Relaxed crystal structures

Cs2CuCl7 (I4/mmm), relaxed in r2SCAN+rVV10:
{"group": "I4/mmm", "cell": {"a": 7.42, "c": 10.332}, "sites": [["Cs", "4d", 0, 0.5, 0.25], ["Cu", "2a", 0, 0, 0], ["Cl", "8h", 0.2076, 0.2076, 0], ["Cl", "2b", 0, 0, 0.5], ["Cl", "4e", 0, 0, 0.2786]]}

Cs2CuHCl6 (I4/mmm), relaxed in r2SCAN+rVV10:
{"group": "I4/mmm", "cell": {"a": 7.413, "c": 9.508}, "sites": [["Cs", "4d", 0, 0.5, 0.25], ["Cu", "2a", 0, 0, 0], ["Cl", "8h", 0.2069, 0.2069, 0], ["H", "2b", 0, 0, 0.5], ["Cl", "4e", 0, 0, 0.3353]]}

Cs2CuHCl6 (I4/mmm), relaxed in r2SCANh:
{"group": "I4/mmm", "cell": {"a": 7.534, "c": 9.682}, "sites": [["Cs", "4d", 0, 0.5, 0.25], ["Cu", "2a", 0, 0, 0], ["Cl", "8h", 0.2029, 0.2029, 0], ["H", "2b", 0, 0, 0.5], ["Cl", "4e", 0, 0, 0.3387]]}

Rb2CuHCl6 (I4/mmm), relaxed in r2SCAN+rVV10:
{"group": "I4/mmm", "cell": {"a": 7.262, "c": 9.14}, "sites": [["Rb", "4d", 0, 0.5, 0.25], ["Cu", "2a", 0, 0, 0], ["Cl", "8h", 0.2114, 0.2114, 0], ["H", "2b", 0, 0, 0.5], ["Cl", "4e", 0, 0, 0.3291]]}

Cs2CuHCl6 (P42/mnm), relaxed in r2SCAN+rVV10:
{"group": "P4_2/mnm", "cell": {"a": 7.134, "c": 10.43}, "sites": [["Cs", "4d", 0, 0.5, 0.25], ["Cu", "2a", 0, 0, 0], ["H", "2b", 0, 0, 0.5], ["Cl", "4e", 0, 0, 0.2076], ["Cl", "4g", 0.2134, 0.7866, 0], ["Cl", "4f", 0.3437, 0.3437, 0]]}

Cs2CuHCl6 (C2/m), relaxed in r2SCAN+rVV10:
{"group": "C2/m", "cell": {"a": 11.618, "b": 6.803, "c": 6.804, "beta": 87.03}, "sites": [["Cs", "4i", 0.3604, 0, 0.6948], ["Cu", "2a", 0, 0, 0], ["H", "2c", 0, 0, 0.5], ["Cl", "4i", 0.1191, 0, 0.381], ["Cl", "8j", 0.889, 0.2299, 0.1303]]}
